Relaxed structures from a DFT study of Be on Ag's site at the top of the slip by 1/6[11-2] on (111) in Ag (Fm-3m)

They can include metastable forms and reference structures, such as a clean host or a free molecule. Learned potentials proposed many of the starting structures, and made any amorphous part.

A guest at one site (Ag107Be), relaxed in r2SCAN with the slip held:
108
Lattice="8.7081 -5.0276 0 0 10.0552 0 0.7547 0.4357 21.4072" pbc="T T T"
Ag 5.801 -1.676 1.149
Ag 7.253 0.839 1.15
Ag 1.449 5.862 1.149
Ag 4.353 5.862 1.15
Ag 8.707 -1.676 1.151
Ag 1.455 0.84 1.152
Ag 4.355 0.839 1.158
Ag 2.904 3.352 1.158
Ag 5.808 3.353 1.159
Ag 8.709 3.354 1.151
Ag 7.259 5.866 1.151
Ag 2.902 8.379 1.151
Ag 8.712 -3.353 3.53
Ag 4.346 -0.834 3.536
Ag 7.249 -0.836 3.518
Ag 2.906 1.678 3.538
Ag 5.807 1.679 3.535
Ag 8.703 1.677 3.515
Ag 1.451 4.181 3.536
Ag 4.358 4.189 3.535
Ag 7.268 4.196 3.54
Ag 2.9 6.696 3.518
Ag 5.804 6.699 3.515
Ag 1.453 9.221 3.53
Ag 7.242 -2.51 5.875
Ag 2.874 0.018 5.937
Ag 5.789 0.008 5.91
Ag 8.699 0.002 5.882
Ag 1.452 2.48 5.937
Ag 4.365 2.52 5.914
Ag 7.269 2.528 5.912
Ag 2.901 5.01 5.91
Ag 5.824 5.031 5.912
Ag 8.744 5.048 5.947
Ag 1.447 7.526 5.875
Ag 4.351 7.532 5.882
Ag 8.704 -1.678 8.211
Be 1.449 0.836 8.157
Ag 2.899 8.377 8.211
Ag 5.801 -1.677 8.259
Ag 4.251 0.824 8.286
Ag 7.244 0.86 8.264
Ag 2.839 3.269 8.286
Ag 5.813 3.356 8.28
Ag 8.781 3.431 8.279
Ag 4.366 5.844 8.264
Ag 1.448 5.863 8.259
Ag 7.362 5.889 8.279
Ag 2.179 -0.351 10.524
Ag 0.786 2.062 10.524
Ag 6.556 -2.921 10.694
Ag 5.114 -0.403 10.696
Ag 8.023 -0.422 10.675
Ag 3.68 2.125 10.726
Ag 6.563 2.104 10.712
Ag 2.208 4.631 10.696
Ag 5.104 4.631 10.712
Ag 7.989 4.612 10.72
Ag 0.748 7.138 10.694
Ag 3.646 7.16 10.675
Ag 8.029 -2.092 13.027
Ag 0.768 0.443 13.016
Ag 3.649 0.425 13.042
Ag 2.193 2.947 13.042
Ag 2.203 7.999 13.027
Ag 5.11 -2.083 13.061
Ag 6.564 0.425 13.066
Ag 5.108 2.949 13.085
Ag 8.011 2.949 13.078
Ag 0.751 5.467 13.061
Ag 3.65 5.472 13.066
Ag 6.56 5.463 13.078
Ag 8.019 -3.755 15.424
Ag 3.658 -1.241 15.425
Ag 6.566 -1.248 15.427
Ag 2.208 1.275 15.42
Ag 5.107 1.267 15.434
Ag 8.009 1.273 15.438
Ag 0.754 3.788 15.425
Ag 3.651 3.79 15.434
Ag 6.558 3.787 15.447
Ag 2.202 6.31 15.427
Ag 5.107 6.299 15.438
Ag 0.758 8.822 15.424
Ag 6.562 -2.918 17.806
Ag 2.208 -0.401 17.803
Ag 5.11 -0.406 17.804
Ag 8.011 -0.403 17.806
Ag 0.756 2.113 17.803
Ag 3.657 2.111 17.806
Ag 6.559 2.11 17.813
Ag 2.204 4.629 17.804
Ag 5.106 4.625 17.813
Ag 8.013 4.626 17.809
Ag 0.754 7.142 17.806
Ag 3.656 7.139 17.806
Ag 5.108 -2.08 20.182
Ag 8.012 -2.079 20.182
Ag 0.757 0.437 20.182
Ag 3.66 0.435 20.182
Ag 6.559 0.435 20.184
Ag 5.109 2.95 20.189
Ag 2.207 2.952 20.182
Ag 8.011 2.95 20.186
Ag 0.752 5.464 20.182
Ag 3.656 5.463 20.184
Ag 6.56 5.463 20.186
Ag 2.206 7.977 20.182

A guest at one site (Ag107Be), relaxed in r2SCAN with the slip held:
108
Lattice="8.7081 -5.0276 0 0 10.0552 0 0.7547 0.4357 21.4072" pbc="T T T"
Ag 5.805 -1.68 1.15
Ag 8.705 -1.674 1.149
Ag 8.711 3.354 1.15
Ag 1.448 5.867 1.15
Ag 7.26 5.867 1.15
Ag 2.903 8.376 1.149
Ag 1.462 0.844 1.163
Ag 4.354 0.841 1.161
Ag 7.247 0.844 1.164
Ag 2.905 3.35 1.161
Ag 5.803 3.351 1.162
Ag 4.354 5.854 1.164
Ag 8.718 -3.346 3.526
Ag 4.353 -0.848 3.514
Ag 7.247 -0.833 3.526
Ag 8.698 1.682 3.526
Ag 1.442 4.194 3.514
Ag 7.266 4.195 3.514
Ag 2.902 6.692 3.526
Ag 5.805 6.692 3.526
Ag 1.461 9.223 3.526
Ag 2.937 1.696 3.573
Ag 5.772 1.695 3.572
Ag 4.355 4.151 3.572
Ag 7.258 -2.515 5.885
Ag 8.708 0 5.884
Ag 2.932 0.052 5.886
Ag 5.775 0.052 5.883
Ag 1.511 2.513 5.886
Be 4.355 2.514 5.885
Ag 7.196 2.514 5.885
Ag 2.933 4.975 5.883
Ag 5.775 4.975 5.885
Ag 8.708 5.028 5.886
Ag 1.451 7.543 5.885
Ag 4.354 7.541 5.884
Ag 5.807 -1.666 8.241
Ag 8.721 -1.68 8.247
Ag 4.355 0.876 8.196
Ag 2.936 3.334 8.196
Ag 5.768 3.33 8.197
Ag 8.696 3.346 8.246
Ag 1.461 5.862 8.241
Ag 7.246 5.858 8.246
Ag 2.905 8.392 8.247
Ag 1.443 0.833 8.26
Ag 7.265 0.833 8.255
Ag 4.354 5.876 8.255
Ag 6.558 -2.913 10.686
Ag 2.205 -0.404 10.693
Ag 5.103 -0.391 10.668
Ag 8.012 -0.404 10.69
Ag 0.753 2.111 10.693
Ag 3.655 2.11 10.673
Ag 6.559 2.119 10.676
Ag 2.213 4.615 10.668
Ag 5.115 4.62 10.676
Ag 8.013 4.626 10.69
Ag 0.756 7.136 10.686
Ag 3.657 7.141 10.69
Ag 5.108 -2.074 13.057
Ag 8.01 -2.078 13.062
Ag 0.754 0.435 13.064
Ag 3.658 0.437 13.059
Ag 6.56 0.437 13.056
Ag 2.207 2.949 13.059
Ag 5.109 2.95 13.058
Ag 8.011 2.948 13.06
Ag 0.758 5.461 13.057
Ag 3.658 5.462 13.056
Ag 6.558 5.464 13.06
Ag 2.205 7.976 13.062
Ag 8.011 -3.753 15.436
Ag 3.657 -1.24 15.435
Ag 6.56 -1.24 15.434
Ag 2.206 1.274 15.436
Ag 5.109 1.273 15.434
Ag 8.012 1.273 15.433
Ag 0.754 3.787 15.435
Ag 3.657 3.788 15.434
Ag 6.561 3.788 15.435
Ag 2.206 6.301 15.434
Ag 5.108 6.303 15.433
Ag 0.755 8.814 15.436
Ag 6.56 -2.916 17.811
Ag 2.206 -0.403 17.812
Ag 5.109 -0.403 17.812
Ag 8.011 -0.403 17.811
Ag 0.755 2.112 17.812
Ag 3.657 2.111 17.812
Ag 6.561 2.111 17.811
Ag 2.205 4.626 17.812
Ag 5.109 4.627 17.811
Ag 8.012 4.626 17.813
Ag 0.755 7.139 17.811
Ag 3.657 7.139 17.811
Ag 5.108 -2.082 20.188
Ag 8.011 -2.078 20.185
Ag 0.758 0.438 20.188
Ag 3.659 0.436 20.188
Ag 6.559 0.436 20.188
Ag 5.109 2.95 20.187
Ag 2.207 2.951 20.188
Ag 8.011 2.95 20.189
Ag 0.751 5.465 20.188
Ag 3.657 5.463 20.188
Ag 6.561 5.463 20.189
Ag 2.206 7.977 20.185

A guest at one site (Ag107Be), relaxed in r2SCAN with the slip held:
108
Lattice="8.7081 -5.0276 0 0 10.0552 0 0.7547 0.4357 21.4072" pbc="T T T"
Ag 8.699 -1.671 1.143
Ag 5.815 3.357 1.143
Ag 2.902 8.369 1.143
Ag 5.795 -1.67 1.155
Ag 7.246 0.844 1.155
Ag 1.485 0.857 1.201
Ag 4.321 0.857 1.201
Ag 2.903 3.313 1.201
Ag 8.718 3.358 1.154
Ag 1.451 5.854 1.155
Ag 4.354 5.854 1.155
Ag 7.267 5.871 1.154
Ag 8.768 -3.352 3.514
Ag 4.324 -0.785 3.514
Ag 7.257 -0.838 3.514
Be 2.903 1.676 3.514
Ag 5.745 1.676 3.514
Ag 8.708 1.676 3.514
Ag 1.482 4.137 3.514
Ag 4.324 4.137 3.514
Ag 7.257 4.19 3.514
Ag 2.903 6.703 3.514
Ag 5.806 6.703 3.514
Ag 1.481 9.27 3.514
Ag 2.902 0.038 5.826
Ag 1.484 2.494 5.826
Ag 4.32 2.494 5.827
Ag 7.267 -2.52 5.873
Ag 5.815 -0.005 5.885
Ag 8.718 -0.005 5.873
Ag 7.247 2.508 5.873
Ag 2.903 5.038 5.885
Ag 5.796 5.022 5.873
Ag 8.699 5.022 5.885
Ag 1.452 7.553 5.873
Ag 4.354 7.553 5.873
Ag 5.809 -1.677 8.25
Ag 8.718 -1.681 8.234
Ag 1.454 0.839 8.237
Ag 4.351 0.838 8.238
Ag 7.26 0.837 8.249
Ag 2.902 3.349 8.238
Ag 5.794 3.345 8.236
Ag 1.452 5.87 8.25
Ag 4.354 5.869 8.249
Ag 2.903 8.391 8.234
Ag 8.704 3.35 8.251
Ag 7.254 5.863 8.251
Ag 6.559 -2.916 10.69
Ag 2.204 -0.402 10.686
Ag 5.109 -0.4 10.688
Ag 8.014 -0.405 10.686
Ag 0.754 2.11 10.686
Ag 3.658 2.112 10.688
Ag 6.56 2.112 10.687
Ag 2.208 4.625 10.688
Ag 5.109 4.625 10.687
Ag 8.011 4.625 10.692
Ag 0.754 7.139 10.69
Ag 3.656 7.143 10.686
Ag 5.109 -2.078 13.064
Ag 8.011 -2.078 13.064
Ag 0.754 0.436 13.065
Ag 3.657 0.435 13.064
Ag 6.561 0.435 13.063
Ag 2.205 2.95 13.064
Ag 5.109 2.95 13.064
Ag 8.012 2.949 13.065
Ag 0.755 5.463 13.064
Ag 3.658 5.464 13.063
Ag 6.56 5.464 13.065
Ag 2.206 7.977 13.064
Ag 8.011 -3.754 15.441
Ag 3.657 -1.241 15.441
Ag 6.56 -1.24 15.44
Ag 2.206 1.273 15.441
Ag 5.11 1.273 15.44
Ag 8.012 1.274 15.44
Ag 0.754 3.788 15.441
Ag 3.658 3.789 15.44
Ag 6.561 3.788 15.441
Ag 2.206 6.301 15.44
Ag 5.109 6.301 15.44
Ag 0.755 8.815 15.441
Ag 6.56 -2.916 17.815
Ag 2.208 -0.402 17.817
Ag 5.108 -0.402 17.817
Ag 8.008 -0.4 17.817
Ag 0.755 2.113 17.817
Ag 3.658 2.112 17.816
Ag 6.56 2.112 17.818
Ag 2.205 4.625 17.817
Ag 5.109 4.625 17.818
Ag 8.015 4.627 17.817
Ag 0.754 7.139 17.815
Ag 3.657 7.135 17.817
Ag 5.108 -2.082 20.186
Ag 8.009 -2.076 20.186
Ag 0.765 0.442 20.2
Ag 3.658 0.438 20.198
Ag 6.55 0.442 20.201
Ag 2.208 2.948 20.198
Ag 5.107 2.948 20.199
Ag 8.014 2.952 20.186
Ag 0.751 5.465 20.186
Ag 3.657 5.452 20.201
Ag 6.563 5.465 20.186
Ag 2.206 7.974 20.186

A guest at one site (Ag107Be), relaxed in r2SCAN with the slip held:
108
Lattice="8.7081 -5.0276 0 0 10.0552 0 0.7547 0.4357 21.4072" pbc="T T T"
Ag 5.805 -1.676 1.143
Ag 8.738 -1.728 1.143
Be 1.451 0.838 1.142
Ag 4.294 0.838 1.143
Ag 7.257 0.838 1.143
Ag 2.873 3.3 1.143
Ag 5.805 3.352 1.143
Ag 8.738 3.404 1.143
Ag 1.451 5.865 1.143
Ag 4.354 5.865 1.143
Ag 7.317 5.865 1.143
Ag 2.872 8.432 1.143
Ag 8.741 -3.371 3.456
Ag 4.363 -0.843 3.514
Ag 7.267 -0.844 3.502
Ag 2.869 1.656 3.456
Ag 5.795 1.67 3.503
Ag 8.708 1.688 3.502
Ag 1.452 4.2 3.514
Ag 4.344 4.184 3.503
Ag 7.247 4.184 3.514
Ag 2.903 6.715 3.502
Ag 5.816 6.698 3.502
Ag 1.451 9.255 3.456
Ag 7.267 -2.52 5.864
Ag 2.9 0.001 5.867
Ag 5.808 -0.002 5.878
Ag 8.709 0.004 5.878
Ag 1.451 2.511 5.867
Ag 4.344 2.508 5.865
Ag 7.253 2.512 5.878
Ag 2.903 5.031 5.878
Ag 5.802 5.025 5.878
Ag 8.71 5.029 5.866
Ag 4.358 7.54 5.878
Ag 1.451 7.553 5.864
Ag 5.809 -1.677 8.247
Ag 8.709 -1.675 8.247
Ag 1.451 0.838 8.248
Ag 4.353 0.836 8.247
Ag 5.802 3.35 8.248
Ag 2.901 3.352 8.247
Ag 8.707 3.353 8.247
Ag 1.452 5.869 8.247
Ag 7.257 5.865 8.247
Ag 2.904 8.38 8.247
Ag 7.257 0.838 8.25
Ag 4.355 5.866 8.25
Ag 6.56 -2.916 10.693
Ag 2.206 -0.403 10.694
Ag 5.11 -0.402 10.692
Ag 8.012 -0.402 10.693
Ag 0.754 2.112 10.694
Ag 3.658 2.112 10.692
Ag 6.56 2.112 10.693
Ag 2.206 4.626 10.692
Ag 5.109 4.625 10.693
Ag 8.011 4.625 10.693
Ag 0.754 7.139 10.693
Ag 3.658 7.139 10.693
Ag 5.108 -2.078 13.07
Ag 8.011 -2.078 13.07
Ag 0.754 0.435 13.07
Ag 3.658 0.435 13.069
Ag 6.56 0.436 13.07
Ag 5.11 2.95 13.07
Ag 8.012 2.949 13.07
Ag 2.206 2.951 13.069
Ag 0.754 5.463 13.07
Ag 3.658 5.463 13.07
Ag 6.56 5.464 13.07
Ag 2.206 7.976 13.07
Ag 8.012 -3.753 15.446
Ag 3.656 -1.24 15.446
Ag 6.557 -1.238 15.446
Ag 2.207 1.274 15.445
Ag 5.108 1.275 15.447
Ag 8.011 1.273 15.443
Ag 0.754 3.787 15.446
Ag 3.658 3.787 15.447
Ag 6.563 3.789 15.446
Ag 2.206 6.297 15.446
Ag 5.108 6.301 15.443
Ag 0.756 8.815 15.446
Ag 6.557 -2.914 17.815
Ag 2.206 -0.4 17.827
Ag 5.099 -0.396 17.83
Ag 8.008 -0.401 17.816
Ag 0.757 2.11 17.827
Ag 3.655 2.11 17.828
Ag 6.563 2.114 17.816
Ag 2.206 4.614 17.83
Ag 5.112 4.627 17.816
Ag 8.022 4.631 17.829
Ag 0.755 7.136 17.815
Ag 3.657 7.135 17.816
Ag 5.099 -2.072 20.192
Ag 8.002 -2.073 20.18
Ag 6.55 0.441 20.191
Ag 0.789 0.455 20.238
Ag 3.625 0.455 20.238
Ag 2.206 2.911 20.238
Ag 5.118 2.955 20.18
Ag 8.021 2.955 20.191
Ag 0.755 5.452 20.192
Ag 3.657 5.452 20.191
Ag 6.57 5.469 20.191
Ag 2.206 7.967 20.18

A guest at one site (Ag107Be), relaxed in r2SCAN with the slip held:
108
Lattice="8.7081 -5.0276 0 0 10.0552 0 0.7547 0.4357 21.4072" pbc="T T T"
Ag 5.816 -1.682 1.131
Ag 8.708 -1.666 1.143
Ag 1.418 0.818 1.085
Ag 4.344 0.832 1.132
Ag 7.257 0.85 1.131
Ag 2.893 3.346 1.132
Ag 5.796 3.346 1.143
Ag 8.708 3.39 1.085
Ag 7.29 5.846 1.085
Ag 1.451 5.877 1.131
Ag 4.364 5.86 1.131
Ag 2.912 8.375 1.143
Ag 8.708 -3.354 3.496
Ag 4.357 -0.84 3.508
Ag 7.257 -0.834 3.507
Ag 2.893 1.67 3.494
Ag 5.802 1.674 3.508
Ag 8.708 1.687 3.493
Ag 1.451 4.193 3.508
Ag 4.351 4.187 3.508
Ag 7.259 4.191 3.495
Ag 2.906 6.702 3.507
Ag 5.815 6.698 3.493
Ag 1.449 9.219 3.496
Ag 7.258 -2.514 5.876
Ag 2.902 -0.001 5.876
Ag 5.806 0 5.879
Ag 8.708 0.004 5.876
Ag 1.45 2.514 5.876
Ag 4.351 2.512 5.876
Ag 7.256 2.515 5.876
Ag 2.903 5.028 5.879
Ag 5.806 5.027 5.876
Ag 8.708 5.027 5.877
Ag 1.452 7.542 5.876
Ag 4.357 7.54 5.876
Ag 5.806 -1.676 8.253
Ag 8.708 -1.675 8.252
Ag 1.452 0.838 8.253
Ag 4.354 0.838 8.253
Ag 7.256 0.838 8.253
Ag 2.903 3.352 8.253
Ag 5.805 3.351 8.253
Ag 8.708 3.351 8.254
Ag 1.452 5.866 8.253
Ag 4.354 5.865 8.253
Ag 7.256 5.866 8.254
Ag 2.904 8.379 8.252
Ag 6.559 -2.916 10.699
Ag 2.207 -0.403 10.698
Ag 5.109 -0.402 10.698
Ag 8.011 -0.402 10.698
Ag 0.755 2.113 10.698
Ag 3.658 2.112 10.699
Ag 6.56 2.111 10.699
Ag 2.207 4.625 10.698
Ag 5.109 4.626 10.699
Ag 8.011 4.625 10.699
Ag 0.755 7.138 10.699
Ag 3.657 7.139 10.698
Ag 5.105 -2.076 13.075
Ag 8.011 -2.079 13.076
Ag 0.755 0.436 13.075
Ag 3.657 0.437 13.076
Ag 6.56 0.436 13.073
Ag 2.207 2.949 13.076
Ag 8.013 2.949 13.076
Ag 5.112 2.951 13.075
Ag 0.755 5.459 13.075
Ag 3.657 5.463 13.073
Ag 6.561 5.465 13.076
Ag 2.205 7.977 13.076
Ag 6.556 -1.239 15.445
Ag 5.112 1.276 15.444
Ag 8.012 1.27 15.444
Ag 3.661 3.789 15.444
Ag 2.206 6.297 15.445
Ag 5.106 6.303 15.444
Ag 8.014 -3.755 15.456
Ag 3.647 -1.234 15.459
Ag 2.204 1.272 15.457
Ag 0.755 3.776 15.459
Ag 6.57 3.793 15.457
Ag 0.755 8.818 15.456
Ag 6.551 -2.911 17.809
Ag 5.098 -0.397 17.821
Ag 8.011 -0.414 17.821
Ag 3.667 2.117 17.809
Ag 6.57 2.117 17.82
Ag 2.206 4.614 17.821
Ag 5.119 4.631 17.82
Ag 0.754 7.129 17.809
Ag 3.647 7.145 17.821
Ag 2.173 -0.383 17.867
Ag 0.755 2.073 17.867
Ag 8.045 4.645 17.867
Ag 5.109 -2.078 20.18
Ag 8.042 -2.131 20.18
Be 0.755 0.436 20.18
Ag 3.597 0.436 20.179
Ag 6.56 0.436 20.18
Ag 2.176 2.897 20.179
Ag 5.109 2.95 20.18
Ag 8.041 3.002 20.18
Ag 0.755 5.463 20.18
Ag 3.658 5.463 20.18
Ag 6.62 5.463 20.18
Ag 2.176 8.03 20.18
